Relaxed surfaces of W2N3 (P63/mmc)

Miller indices refer to the conventional cell with roughly a = 2.9 Å, c = 15.8 Å. A slab's termination, or an adsorbate's site, needn't be the most stable one. Unless it was free, the lattice is the bulk crystal's, which may come from another functional.

A (0001) slab with C added as an adsorbate (1 C, 18 N and 12 W atoms), relaxed in RPBE with the first 21 atoms held:
31
Lattice="0 5.0036 0 -4.3333 2.5018 0 0 0 27.6176" pbc="T T F"
N -1.444 0.834 5.333
N -2.889 3.336 5.333
N 0 3.336 5.333
W -2.889 1.668 6.466
W 0 1.668 6.466
W -1.444 4.17 6.466
N -1.444 0.834 7.942
N -2.889 3.336 7.942
N 0 3.336 7.942
W -2.889 1.668 9.419
W 0 1.668 9.419
W -1.444 4.17 9.419
N -1.444 0.834 10.552
N -2.889 3.336 10.552
N 0 3.336 10.552
N -2.889 1.668 14.566
N 0 1.668 14.566
N -1.444 4.17 14.566
W -1.444 0.834 15.698
W -2.889 3.336 15.698
W 0 3.336 15.698
N -2.938 1.696 17.216
N -1.438 4.145 17.242
N -4.309 4.176 17.242
W -1.494 0.862 18.554
W -2.887 3.318 18.686
W -4.317 5.844 18.686
N -2.904 1.676 19.814
N -0.119 1.461 20.009
N -1.325 4.376 20.009
C -1.011 0.584 20.718

A (0001) slab with C added as an adsorbate (1 C, 18 N and 12 W atoms), relaxed in RPBE with the first 21 atoms held:
31
Lattice="0 5.0036 0 -4.3333 2.5018 0 0 0 27.6176" pbc="T T F"
N -1.444 0.834 5.333
N -2.889 3.336 5.333
N 0 3.336 5.333
W -2.889 1.668 6.466
W 0 1.668 6.466
W -1.444 4.17 6.466
N -1.444 0.834 7.942
N -2.889 3.336 7.942
N 0 3.336 7.942
W -2.889 1.668 9.419
W 0 1.668 9.419
W -1.444 4.17 9.419
N -1.444 0.834 10.552
N -2.889 3.336 10.552
N 0 3.336 10.552
N -2.889 1.668 14.566
N 0 1.668 14.566
N -1.444 4.17 14.566
W -1.444 0.834 15.698
W -2.889 3.336 15.698
W 0 3.336 15.698
N -0.055 1.699 17.239
N -1.39 4.201 17.239
N -2.889 6.608 17.239
W -2.889 3.336 18.476
W -1.444 0.834 18.747
W 0 3.336 18.747
N -2.889 1.89 19.984
N -4.141 4.059 19.984
N -1.637 4.059 19.984
C -2.889 3.336 20.546

A (0001) slab with C added as an adsorbate (1 C, 18 N and 12 W atoms), relaxed in RPBE with the first 21 atoms held:
31
Lattice="0 5.0036 0 -4.3333 2.5018 0 0 0 27.6176" pbc="T T F"
N -1.444 0.834 5.333
N -2.889 3.336 5.333
N 0 3.336 5.333
W -2.889 1.668 6.466
W 0 1.668 6.466
W -1.444 4.17 6.466
N -1.444 0.834 7.942
N -2.889 3.336 7.942
N 0 3.336 7.942
W -2.889 1.668 9.419
W 0 1.668 9.419
W -1.444 4.17 9.419
N -1.444 0.834 10.552
N -2.889 3.336 10.552
N 0 3.336 10.552
N -2.889 1.668 14.566
N 0 1.668 14.566
N -1.444 4.17 14.566
W -1.444 0.834 15.698
W -2.889 3.336 15.698
W 0 3.336 15.698
N 0 1.668 17.196
N -1.444 4.17 17.196
N -2.889 1.668 17.282
W -1.393 0.804 18.634
W -0.052 3.306 18.634
W -2.889 3.395 18.634
N 0 1.668 19.787
N -1.444 4.17 19.787
N -2.889 1.668 20.107
C -2.889 6.67 21.326

A (0001) slab with O added as an adsorbate (18 N, 1 O and 12 W atoms), relaxed in RPBE with the first 21 atoms held:
31
Lattice="0 5.0036 0 -4.3333 2.5018 0 0 0 27.6176" pbc="T T F"
N -1.444 0.834 5.333
N -2.889 3.336 5.333
N 0 3.336 5.333
W -2.889 1.668 6.466
W 0 1.668 6.466
W -1.444 4.17 6.466
N -1.444 0.834 7.942
N -2.889 3.336 7.942
N 0 3.336 7.942
W -2.889 1.668 9.419
W 0 1.668 9.419
W -1.444 4.17 9.419
N -1.444 0.834 10.552
N -2.889 3.336 10.552
N 0 3.336 10.552
N -2.889 1.668 14.566
N 0 1.668 14.566
N -1.444 4.17 14.566
W -1.444 0.834 15.698
W -2.889 3.336 15.698
W 0 3.336 15.698
N -0.071 1.709 17.115
N -1.373 4.211 17.115
N -2.889 6.59 17.115
W -1.444 0.834 18.548
W 0 3.336 18.548
N -0.109 1.731 19.78
N -1.335 4.233 19.78
N -2.889 6.546 19.78
W -2.889 3.336 20.425
O -2.889 3.336 22.146

A (0001) slab (18 N and 12 W atoms), relaxed in RPBE with the first 21 atoms held:
30
Lattice="0 5.0036 0 -4.3333 2.5018 0 0 0 27.6176" pbc="T T F"
N -1.444 0.834 5.333
N -2.889 3.336 5.333
N 0 3.336 5.333
W -2.889 1.668 6.466
W 0 1.668 6.466
W -1.444 4.17 6.466
N -1.444 0.834 7.942
N -2.889 3.336 7.942
N 0 3.336 7.942
W -2.889 1.668 9.419
W 0 1.668 9.419
W -1.444 4.17 9.419
N -1.444 0.834 10.552
N -2.889 3.336 10.552
N 0 3.336 10.552
N -2.889 1.668 14.566
N 0 1.668 14.566
N -1.444 4.17 14.566
W -1.444 0.834 15.698
W -2.889 3.336 15.698
W 0 3.336 15.698
N -0.066 1.706 17.092
N -1.378 4.208 17.092
N -2.889 6.595 17.092
W -1.444 0.834 18.577
W 0 3.336 18.577
W -2.889 3.336 19.809
N -0.156 1.758 19.873
N -1.289 4.26 19.873
N -2.889 6.492 19.873

A (0001) slab with N added as an adsorbate (19 N and 12 W atoms), relaxed in RPBE with the first 21 atoms held:
31
Lattice="0 5.0036 0 -4.3333 2.5018 0 0 0 27.6176" pbc="T T F"
N -1.444 0.834 5.333
N -2.889 3.336 5.333
N 0 3.336 5.333
W -2.889 1.668 6.466
W 0 1.668 6.466
W -1.444 4.17 6.466
N -1.444 0.834 7.942
N -2.889 3.336 7.942
N 0 3.336 7.942
W -2.889 1.668 9.419
W 0 1.668 9.419
W -1.444 4.17 9.419
N -1.444 0.834 10.552
N -2.889 3.336 10.552
N 0 3.336 10.552
N -2.889 1.668 14.566
N 0 1.668 14.566
N -1.444 4.17 14.566
W -1.444 0.834 15.698
W -2.889 3.336 15.698
W 0 3.336 15.698
N -0.004 1.661 17.227
N -1.407 4.191 17.212
N -2.897 6.671 17.227
W -2.835 3.367 18.59
W -0.022 3.351 18.659
W -1.443 5.811 18.659
N -1.382 4.206 19.795
N -3.096 1.835 19.997
N -4.292 3.907 19.997
N -3.376 3.054 20.69

A (0001) slab with N added as an adsorbate (19 N and 12 W atoms), relaxed in RPBE with the first 21 atoms held:
31
Lattice="0 5.0036 0 -4.3333 2.5018 0 0 0 27.6176" pbc="T T F"
N -1.444 0.834 5.333
N -2.889 3.336 5.333
N 0 3.336 5.333
W -2.889 1.668 6.466
W 0 1.668 6.466
W -1.444 4.17 6.466
N -1.444 0.834 7.942
N -2.889 3.336 7.942
N 0 3.336 7.942
W -2.889 1.668 9.419
W 0 1.668 9.419
W -1.444 4.17 9.419
N -1.444 0.834 10.552
N -2.889 3.336 10.552
N 0 3.336 10.552
N -2.889 1.668 14.566
N 0 1.668 14.566
N -1.444 4.17 14.566
W -1.444 0.834 15.698
W -2.889 3.336 15.698
W 0 3.336 15.698
N -2.889 1.668 17.169
N 0 1.668 17.169
N -1.444 4.17 17.25
W -1.444 0.874 18.635
W -2.924 3.316 18.634
W -4.298 5.818 18.634
N -2.889 1.668 19.775
N 0 1.668 19.775
N -1.444 4.585 23.46
N -1.444 3.729 24.162

A (0001) slab with H added as an adsorbate (1 H, 18 N and 12 W atoms), relaxed in RPBE with the first 21 atoms held:
31
Lattice="0 5.0036 0 -4.3333 2.5018 0 0 0 27.6176" pbc="T T F"
N -1.444 0.834 5.333
N -2.889 3.336 5.333
N 0 3.336 5.333
W -2.889 1.668 6.466
W 0 1.668 6.466
W -1.444 4.17 6.466
N -1.444 0.834 7.942
N -2.889 3.336 7.942
N 0 3.336 7.942
W -2.889 1.668 9.419
W 0 1.668 9.419
W -1.444 4.17 9.419
N -1.444 0.834 10.552
N -2.889 3.336 10.552
N 0 3.336 10.552
N -2.889 1.668 14.566
N 0 1.668 14.566
N -1.444 4.17 14.566
W -1.444 0.834 15.698
W -2.889 3.336 15.698
W 0 3.336 15.698
N -2.889 1.668 17.229
N 0 1.668 17.182
N -1.444 4.17 17.182
W -1.419 0.819 18.625
W -0.026 3.321 18.625
W -2.889 3.365 18.625
N -2.889 1.668 19.841
N 0 1.668 19.796
N -1.444 4.17 19.796
H -2.889 1.668 20.86

A (10-13) slab (30 N and 20 W atoms), relaxed in r2SCAN+rVV10:
50
Lattice="2.8889 0 0 1.4444 17.1335 0 0 0 25.6111" pbc="T T F"
N 1.447 4.367 6.715
N 1.448 16.768 6.922
W 2.892 3.613 7.591
W 1.448 0.171 7.951
W 2.886 12.203 8.209
N 1.441 10.715 8.318
N 2.892 1.75 8.532
N 2.886 7.552 8.93
W 1.441 8.793 9.038
N 1.441 13.093 9.112
N 2.892 4.147 9.389
N 2.892 16.121 9.382
W 1.447 2.754 9.92
W 1.441 11.318 10.419
N 2.886 9.66 10.471
W 1.448 16.466 10.858
N 1.447 0.957 11.018
W 2.886 7.604 11.156
N 1.441 6.271 11.319
N 2.886 11.962 11.587
N 1.448 14.775 11.734
N 1.447 3.265 11.819
W 2.892 1.88 12.256
N 1.441 8.522 12.576
W 2.886 10.131 12.559
N 1.448 16.977 13.035
W 2.892 15.368 13.052
W 1.441 6.485 13.355
N 2.886 5.101 13.792
N 1.441 10.724 13.877
N 2.892 13.538 14.024
N 2.892 2.094 14.292
W 1.448 0.762 14.455
N 2.886 7.409 14.594
W 1.441 9.034 14.753
N 2.892 15.839 15.14
W 1.448 14.181 15.192
W 2.886 5.612 15.692
N 1.441 4.219 16.222
N 2.886 9.379 16.229
N 1.448 12.406 16.499
W 1.448 16.707 16.573
N 1.448 0.814 16.681
N 1.441 6.616 17.079
N 1.448 14.784 17.293
W 2.892 13.296 17.402
W 2.886 8.195 17.66
W 1.441 4.753 18.02
N 1.441 8.731 18.689
N 2.886 3.999 18.896

A (10-12) slab (30 N and 20 W atoms), relaxed in r2SCAN+rVV10:
50
Lattice="2.8889 0 0 0 16.1945 0 0 0 26.5288" pbc="T T F"
N 0 3.942 7.146
W 1.444 11.808 7.602
N 0 10.358 7.937
N 1.444 15.539 7.996
W 1.444 3.323 8.122
N 0 12.816 8.404
W 0 8.573 8.937
N 1.444 7.338 8.996
W 0 16.175 8.963
N 1.444 1.625 9.336
N 1.444 4.118 9.821
W 0 11.284 9.921
N 1.444 9.652 10.226
W 0 2.818 10.551
N 0 15.212 10.557
N 1.444 12.101 10.978
W 1.444 7.725 11.207
N 0 6.435 11.561
N 0 1.196 11.896
W 1.444 15.755 11.971
W 1.444 10.434 12.22
N 0 3.597 12.358
N 0 8.846 12.478
W 1.444 2.289 12.985
N 1.444 14.215 13.095
N 0 11.217 13.434
W 0 6.948 13.544
N 1.444 0.391 14.051
N 1.444 5.641 14.171
W 0 14.998 14.308
N 1.444 8.042 14.633
W 0 9.677 14.558
N 1.444 2.802 14.968
W 0 1.512 15.322
N 0 13.331 15.551
W 1.444 6.42 15.977
N 1.444 10.22 15.972
N 0 15.78 16.303
W 1.444 14.148 16.608
N 0 5.12 16.708
N 0 7.613 17.193
N 0 1.9 17.533
W 1.444 0.665 17.592
W 1.444 9.257 17.565
N 1.444 12.616 18.125
W 0 5.915 18.407
N 0 9.893 18.533
N 1.444 15.074 18.591
W 0 13.624 18.926
N 1.444 5.296 19.383
